Relaxed structures from a DFT study of NH3 adsorbed on Mo(110) precovered with 1.1 PhEt per nm²

They can include metastable forms and reference structures, such as a clean host or a free molecule. Learned potentials proposed many of the starting structures, and made any amorphous part.

A slab (C16H23Mo100N), relaxed in rev-vdW-DF2 with the first 50 atoms held:
140
Lattice="13.6343 0 0 -4.5448 12.8545 0 0 0 25" pbc="T T F"
Mo 0 0 6
Mo 2.727 0 6
Mo 5.454 0 6
Mo 8.181 0 6
Mo 10.907 0 6
Mo -0.909 2.571 6
Mo 1.818 2.571 6
Mo 4.545 2.571 6
Mo 7.272 2.571 6
Mo 9.998 2.571 6
Mo -1.818 5.142 6
Mo 0.909 5.142 6
Mo 3.636 5.142 6
Mo 6.363 5.142 6
Mo 9.089 5.142 6
Mo -2.727 7.713 6
Mo 0 7.713 6
Mo 2.727 7.713 6
Mo 5.454 7.713 6
Mo 8.181 7.713 6
Mo -3.636 10.284 6
Mo -0.909 10.284 6
Mo 1.818 10.284 6
Mo 4.545 10.284 6
Mo 7.272 10.284 6
Mo 0.909 1.286 8.226
Mo 3.636 1.286 8.226
Mo 6.363 1.286 8.226
Mo 9.089 1.286 8.226
Mo 11.816 1.286 8.226
Mo 0 3.856 8.226
Mo 2.727 3.856 8.226
Mo 5.454 3.856 8.226
Mo 8.181 3.856 8.226
Mo 10.907 3.856 8.226
Mo -0.909 6.427 8.226
Mo 1.818 6.427 8.226
Mo 4.545 6.427 8.226
Mo 7.272 6.427 8.226
Mo 9.999 6.427 8.226
Mo -1.818 8.998 8.226
Mo 0.909 8.998 8.226
Mo 3.636 8.998 8.226
Mo 6.363 8.998 8.226
Mo 9.089 8.998 8.226
Mo -2.727 11.569 8.226
Mo 0 11.569 8.226
Mo 2.727 11.569 8.226
Mo 5.454 11.569 8.226
Mo 8.181 11.569 8.226
Mo 8.177 -0.001 10.444
Mo 1.819 2.568 10.438
Mo 7.274 2.566 10.445
Mo -1.819 5.145 10.442
Mo 3.638 5.142 10.434
Mo 9.109 5.127 10.447
Mo -2.728 7.715 10.448
Mo -0.006 7.715 10.448
Mo 5.45 7.714 10.44
Mo -0.902 10.287 10.446
Mo 7.279 10.292 10.447
Mo 9.083 12.845 10.446
Mo 2.709 0.001 10.455
Mo 5.435 0.011 10.457
Mo 10.9 0.003 10.469
Mo 4.536 2.59 10.459
Mo 10.003 2.57 10.451
Mo 12.722 2.575 10.477
Mo 0.92 5.143 10.476
Mo 6.352 5.144 10.474
Mo 2.733 7.694 10.46
Mo 8.168 7.717 10.467
Mo -3.629 10.281 10.47
Mo 1.837 10.273 10.455
Mo 4.562 10.282 10.456
Mo 6.393 1.27 12.584
Mo 9.076 1.281 12.602
Mo 11.788 1.283 12.584
Mo 5.481 3.826 12.584
Mo 8.172 3.844 12.575
Mo -0.058 3.907 12.601
Mo -0.914 6.444 12.598
Mo 7.335 6.381 12.607
Mo 10.006 6.446 12.573
Mo 1.789 6.457 12.58
Mo -1.811 8.995 12.608
Mo 0.878 9.01 12.589
Mo 9.11 8.998 12.594
Mo 0.012 11.549 12.583
Mo -2.704 11.557 12.592
Mo 2.715 11.588 12.587
Mo 5.434 11.58 12.59
Mo 8.181 11.57 12.566
Mo 0.917 1.29 12.685
Mo 3.669 1.259 12.735
Mo 2.733 3.836 12.666
Mo 10.915 3.847 12.733
Mo 4.539 6.448 12.667
Mo 3.603 9.024 12.734
Mo 6.358 8.991 12.688
C 1.137 3.031 14.57
C 6.158 7.269 14.57
C 2.143 0.796 14.824
H 0.258 3.67 14.831
H 7.042 6.635 14.832
C 5.149 9.5 14.828
C 3.469 1.387 14.923
C 0.94 1.598 14.855
C 3.585 2.832 14.874
C 2.426 3.671 14.854
C 4.867 6.626 14.853
C 3.709 7.464 14.885
C 6.351 8.7 14.861
C 3.823 8.907 14.925
N 10.675 4.008 15.021
H 4.536 3.258 15.214
H 9.8 4.498 15.242
H 2.76 7.037 15.229
H 5.237 10.543 15.168
H -2.492 12.61 15.169
H 12.469 1.586 15.296
H 2.452 4.653 15.333
H 4.846 5.646 15.334
H 8.457 8.672 15.307
H 4.269 0.812 15.393
H 11.45 4.543 15.428
H 3.022 9.484 15.392
H 10.639 3.079 15.453
H 13.292 0.059 15.613
H 7.666 10.235 15.574
C -0.228 1.154 15.706
C 7.531 9.145 15.696
C -0.069 1.549 17.18
C 7.363 8.795 17.181
H 0.015 2.641 17.293
H 7.259 7.708 17.321
H 0.84 1.101 17.608
H 6.465 9.275 17.599
H 12.705 1.209 17.777
H 8.235 9.131 17.764

A slab (C16H23Mo100N), relaxed in rev-vdW-DF2 with the first 50 atoms held:
140
Lattice="13.6343 0 0 -4.5448 12.8545 0 0 0 25" pbc="T T F"
Mo 0 0 6
Mo 2.727 0 6
Mo 5.454 0 6
Mo 8.181 0 6
Mo 10.907 0 6
Mo -0.909 2.571 6
Mo 1.818 2.571 6
Mo 4.545 2.571 6
Mo 7.272 2.571 6
Mo 9.998 2.571 6
Mo -1.818 5.142 6
Mo 0.909 5.142 6
Mo 3.636 5.142 6
Mo 6.363 5.142 6
Mo 9.089 5.142 6
Mo -2.727 7.713 6
Mo 0 7.713 6
Mo 2.727 7.713 6
Mo 5.454 7.713 6
Mo 8.181 7.713 6
Mo -3.636 10.284 6
Mo -0.909 10.284 6
Mo 1.818 10.284 6
Mo 4.545 10.284 6
Mo 7.272 10.284 6
Mo 0.909 1.286 8.226
Mo 3.636 1.286 8.226
Mo 6.363 1.286 8.226
Mo 9.089 1.286 8.226
Mo 11.816 1.286 8.226
Mo 0 3.856 8.226
Mo 2.727 3.856 8.226
Mo 5.454 3.856 8.226
Mo 8.181 3.856 8.226
Mo 10.907 3.856 8.226
Mo -0.909 6.427 8.226
Mo 1.818 6.427 8.226
Mo 4.545 6.427 8.226
Mo 7.272 6.427 8.226
Mo 9.999 6.427 8.226
Mo -1.818 8.998 8.226
Mo 0.909 8.998 8.226
Mo 3.636 8.998 8.226
Mo 6.363 8.998 8.226
Mo 9.089 8.998 8.226
Mo -2.727 11.569 8.226
Mo 0 11.569 8.226
Mo 2.727 11.569 8.226
Mo 5.454 11.569 8.226
Mo 8.181 11.569 8.226
Mo 10.006 2.58 10.446
Mo 9.08 5.135 10.448
Mo 5.456 7.716 10.448
Mo 10.9 7.713 10.44
Mo -0.903 10.294 10.446
Mo 1.815 10.272 10.448
Mo 3.638 12.848 10.44
Mo 9.088 12.852 10.449
Mo 10.895 0.013 10.452
Mo 1.816 2.567 10.452
Mo 4.523 2.585 10.45
Mo 7.277 2.565 10.469
Mo 12.727 2.561 10.457
Mo 0.929 5.126 10.45
Mo 3.638 5.144 10.452
Mo 11.811 5.146 10.471
Mo 6.363 5.151 10.459
Mo -0.008 7.716 10.469
Mo 2.735 7.716 10.459
Mo 8.192 7.702 10.451
Mo -3.62 10.276 10.452
Mo 4.531 10.291 10.451
Mo 7.271 10.283 10.469
Mo -1.828 12.852 10.457
Mo 0.914 12.851 10.47
Mo 0.908 1.283 12.601
Mo 3.622 1.282 12.586
Mo 6.3 1.337 12.606
Mo 11.834 1.272 12.592
Mo 0.001 3.842 12.585
Mo 10.912 3.849 12.569
Mo 5.453 3.868 12.585
Mo 8.18 3.871 12.582
Mo -0.837 6.385 12.608
Mo 1.83 6.431 12.584
Mo 4.547 6.428 12.599
Mo 7.255 6.438 12.588
Mo 0.924 9.002 12.582
Mo 3.652 8.986 12.587
Mo 6.35 8.98 12.568
Mo -2.745 11.581 12.593
Mo -0.008 11.571 12.568
Mo 8.19 11.582 12.566
Mo 9.084 1.275 12.681
Mo 2.726 3.858 12.728
Mo 9.995 6.447 12.682
Mo -1.825 8.989 12.68
Mo 2.746 11.572 12.681
Mo 9.067 9.013 12.753
Mo 5.475 11.553 12.753
C 7.523 0.559 14.577
C -1.981 7.282 14.577
C 9.963 0.339 14.835
H 6.635 1.189 14.835
H -1.09 6.655 14.834
C -3.002 9.509 14.833
C 8.813 1.211 14.857
C 10.369 6.635 14.867
C 9.205 7.462 14.916
C -1.796 8.716 14.856
C 9.311 8.906 14.943
C 3.965 11.165 14.915
C 5.291 11.747 14.943
C 2.797 11.987 14.867
N 2.705 3.87 15.026
H 10.919 0.768 15.17
H 8.107 3.21 15.238
H 0.323 8.716 15.245
H -2.917 10.553 15.167
H 10.352 5.645 15.328
H 8.265 7.021 15.264
H 3.864 10.132 15.264
H 1.87 11.64 15.327
H 2.651 2.914 15.391
H 3.552 4.32 15.389
H 1.889 4.394 15.36
H 8.51 9.48 15.414
H 6.099 11.183 15.414
H 9.841 2.965 15.534
H -0.486 10.271 15.53
C 8.849 2.494 15.656
C -0.6 9.179 15.657
C 8.55 2.269 17.145
C -0.717 8.83 17.147
H 7.551 1.828 17.284
H -0.803 7.742 17.292
H 9.287 1.584 17.591
H -1.609 9.3 17.589
H 8.583 3.219 17.701
H 0.165 9.178 17.704

A slab (C16H23Mo100N), relaxed in rev-vdW-DF2 with the first 50 atoms held:
140
Lattice="13.6343 0 0 -4.5448 12.8545 0 0 0 25" pbc="T T F"
Mo 0 0 6
Mo 2.727 0 6
Mo 5.454 0 6
Mo 8.181 0 6
Mo 10.907 0 6
Mo -0.909 2.571 6
Mo 1.818 2.571 6
Mo 4.545 2.571 6
Mo 7.272 2.571 6
Mo 9.998 2.571 6
Mo -1.818 5.142 6
Mo 0.909 5.142 6
Mo 3.636 5.142 6
Mo 6.363 5.142 6
Mo 9.089 5.142 6
Mo -2.727 7.713 6
Mo 0 7.713 6
Mo 2.727 7.713 6
Mo 5.454 7.713 6
Mo 8.181 7.713 6
Mo -3.636 10.284 6
Mo -0.909 10.284 6
Mo 1.818 10.284 6
Mo 4.545 10.284 6
Mo 7.272 10.284 6
Mo 0.909 1.286 8.226
Mo 3.636 1.286 8.226
Mo 6.363 1.286 8.226
Mo 9.089 1.286 8.226
Mo 11.816 1.286 8.226
Mo 0 3.856 8.226
Mo 2.727 3.856 8.226
Mo 5.454 3.856 8.226
Mo 8.181 3.856 8.226
Mo 10.907 3.856 8.226
Mo -0.909 6.427 8.226
Mo 1.818 6.427 8.226
Mo 4.545 6.427 8.226
Mo 7.272 6.427 8.226
Mo 9.999 6.427 8.226
Mo -1.818 8.998 8.226
Mo 0.909 8.998 8.226
Mo 3.636 8.998 8.226
Mo 6.363 8.998 8.226
Mo 9.089 8.998 8.226
Mo -2.727 11.569 8.226
Mo 0 11.569 8.226
Mo 2.727 11.569 8.226
Mo 5.454 11.569 8.226
Mo 8.181 11.569 8.226
Mo 5.458 0.002 10.438
Mo -0.908 2.566 10.44
Mo 1.817 2.573 10.441
Mo 7.271 2.57 10.432
Mo 3.635 5.143 10.446
Mo 9.088 5.142 10.44
Mo -2.72 7.723 10.449
Mo 2.733 7.718 10.445
Mo -0.916 10.271 10.45
Mo 7.266 10.28 10.444
Mo 6.367 12.85 10.448
Mo 0.002 0.003 10.452
Mo 8.174 0.019 10.459
Mo 4.542 2.581 10.483
Mo 9.986 2.571 10.477
Mo 0.924 5.131 10.456
Mo 6.371 5.124 10.46
Mo 11.807 5.15 10.466
Mo 0.006 7.708 10.465
Mo 5.471 7.7 10.456
Mo 8.199 7.711 10.457
Mo 1.799 10.287 10.456
Mo 4.526 10.296 10.457
Mo 9.989 10.288 10.47
Mo -1.809 12.848 10.469
Mo 0.892 1.271 12.594
Mo 3.564 1.317 12.599
Mo 9.12 1.257 12.581
Mo 11.825 1.28 12.605
Mo -0.012 3.849 12.574
Mo 10.967 3.819 12.607
Mo 5.424 3.896 12.573
Mo -0.879 6.424 12.593
Mo 1.823 6.442 12.579
Mo 4.524 6.449 12.583
Mo -1.816 8.998 12.566
Mo 0.932 8.99 12.597
Mo 3.65 8.982 12.582
Mo 6.351 9.02 12.585
Mo 9.066 9.01 12.591
Mo -2.752 11.57 12.591
Mo 5.484 11.559 12.585
Mo 8.174 11.576 12.613
Mo 6.371 1.265 12.659
Mo 2.724 3.851 12.734
Mo 8.172 3.876 12.663
Mo 7.242 6.449 12.735
Mo 9.995 6.418 12.689
Mo 2.76 11.546 12.738
Mo 0.006 11.578 12.689
C 4.731 0.413 14.572
C 9.816 4.715 14.579
H 3.836 1.031 14.834
C 6.017 1.071 14.845
H 10.704 4.09 14.846
C 8.788 6.94 14.823
C 1.215 11.046 14.815
C 7.182 0.242 14.886
C 8.529 4.063 14.851
C 7.366 4.892 14.886
C 9.995 6.148 14.865
C 7.465 6.337 14.925
C 2.537 11.652 14.924
C 0.006 11.837 14.863
N 2.5 3.974 15.024
H 8.125 0.677 15.235
H 6.422 4.454 15.23
H 8.868 7.984 15.161
H 1.137 10.002 15.152
H 6.033 2.049 15.332
H 8.514 3.082 15.331
H 1.817 4.703 15.263
H -1.534 6.136 15.312
H -2.096 11.852 15.327
H 2.164 3.083 15.405
H 6.665 6.908 15.4
H 3.34 11.083 15.397
H 3.392 4.219 15.468
H -2.332 7.699 15.559
H -1.3 10.289 15.566
C 11.171 6.61 15.695
C -1.165 11.378 15.702
C 11.002 6.278 17.185
C -0.984 11.707 17.19
H 10.903 5.193 17.338
H -0.876 12.792 17.343
H 10.101 6.761 17.592
H -0.083 11.22 17.592
H -1.765 6.627 17.766
H -1.85 11.366 17.776

A slab (C16H23Mo100N), relaxed in rev-vdW-DF2 with the first 50 atoms held:
140
Lattice="13.6343 0 0 -4.5448 12.8545 0 0 0 25" pbc="T T F"
Mo 0 0 6
Mo 2.727 0 6
Mo 5.454 0 6
Mo 8.181 0 6
Mo 10.907 0 6
Mo -0.909 2.571 6
Mo 1.818 2.571 6
Mo 4.545 2.571 6
Mo 7.272 2.571 6
Mo 9.998 2.571 6
Mo -1.818 5.142 6
Mo 0.909 5.142 6
Mo 3.636 5.142 6
Mo 6.363 5.142 6
Mo 9.089 5.142 6
Mo -2.727 7.713 6
Mo 0 7.713 6
Mo 2.727 7.713 6
Mo 5.454 7.713 6
Mo 8.181 7.713 6
Mo -3.636 10.284 6
Mo -0.909 10.284 6
Mo 1.818 10.284 6
Mo 4.545 10.284 6
Mo 7.272 10.284 6
Mo 0.909 1.286 8.226
Mo 3.636 1.286 8.226
Mo 6.363 1.286 8.226
Mo 9.089 1.286 8.226
Mo 11.816 1.286 8.226
Mo 0 3.856 8.226
Mo 2.727 3.856 8.226
Mo 5.454 3.856 8.226
Mo 8.181 3.856 8.226
Mo 10.907 3.856 8.226
Mo -0.909 6.427 8.226
Mo 1.818 6.427 8.226
Mo 4.545 6.427 8.226
Mo 7.272 6.427 8.226
Mo 9.999 6.427 8.226
Mo -1.818 8.998 8.226
Mo 0.909 8.998 8.226
Mo 3.636 8.998 8.226
Mo 6.363 8.998 8.226
Mo 9.089 8.998 8.226
Mo -2.727 11.569 8.226
Mo 0 11.569 8.226
Mo 2.727 11.569 8.226
Mo 5.454 11.569 8.226
Mo 8.181 11.569 8.226
Mo 10.898 0.003 10.439
Mo -0.908 2.583 10.447
Mo 3.637 5.141 10.445
Mo 6.361 5.144 10.447
Mo -0.005 7.713 10.439
Mo 8.178 7.721 10.45
Mo 4.536 10.276 10.449
Mo -1.826 12.852 10.449
Mo 5.444 0.005 10.459
Mo 13.621 0.009 10.458
Mo 1.815 2.569 10.456
Mo 4.527 2.584 10.455
Mo 7.284 2.56 10.465
Mo 10.011 2.574 10.459
Mo 0.911 5.137 10.478
Mo 11.799 5.136 10.451
Mo 9.083 5.152 10.466
Mo -2.721 7.697 10.451
Mo 2.718 7.721 10.469
Mo 5.455 7.713 10.454
Mo -3.614 10.266 10.453
Mo -0.891 10.281 10.452
Mo 1.818 10.304 10.455
Mo 7.264 10.295 10.456
Mo 3.638 12.841 10.461
Mo 0.914 1.277 12.59
Mo 3.633 1.276 12.582
Mo 6.32 1.303 12.586
Mo 0.002 3.839 12.561
Mo 5.454 3.873 12.579
Mo 8.151 3.885 12.586
Mo 10.889 3.87 12.584
Mo 1.883 6.398 12.61
Mo 4.556 6.434 12.596
Mo 7.256 6.43 12.613
Mo 9.969 6.45 12.592
Mo 3.654 9 12.575
Mo 6.365 8.987 12.589
Mo 9.054 9.004 12.585
Mo 8.222 11.542 12.597
Mo -2.75 11.596 12.582
Mo -0.03 11.583 12.598
Mo 2.709 11.581 12.579
Mo 9.048 1.314 12.743
Mo 11.8 1.282 12.678
Mo 2.717 3.865 12.734
Mo -0.919 6.442 12.673
Mo -1.847 9.018 12.736
Mo 0.897 8.996 12.681
Mo 5.449 11.588 12.681
C 0.688 7.286 14.616
C 7.073 12.417 14.579
C 10.603 1.796 14.818
C -1.774 7.481 14.823
C -0.355 9.522 14.802
H 7.959 11.788 14.843
C 11.808 0.998 14.852
C 9.279 1.199 14.933
C -0.604 6.647 14.851
H 1.582 6.675 14.877
C 0.834 8.715 14.863
C -1.701 8.943 14.909
C 5.786 11.778 14.869
C 4.625 12.61 14.902
N 2.912 3.734 15.027
H -0.267 10.567 15.136
H 10.689 2.841 15.152
H 10.917 7.036 15.17
H 3.68 12.174 15.244
H 0.281 0.98 15.291
H 3.542 2.964 15.28
H -0.653 5.668 15.334
H 1.739 9.106 15.332
H 5.759 10.785 15.323
H 8.478 1.778 15.396
H 3.307 4.605 15.397
H 2.004 3.561 15.47
H 9.9 9.287 15.521
H -2.728 10.738 15.497
H -0.525 2.538 15.57
C 12.987 1.445 15.688
C -2.723 9.664 15.768
C 12.829 1.082 17.171
C -2.451 9.5 17.269
H 8.191 12.847 17.3
H -1.459 9.897 17.535
H 11.926 1.549 17.594
H -2.477 8.439 17.56
H 0.063 1.419 17.758
H -3.204 10.036 17.866
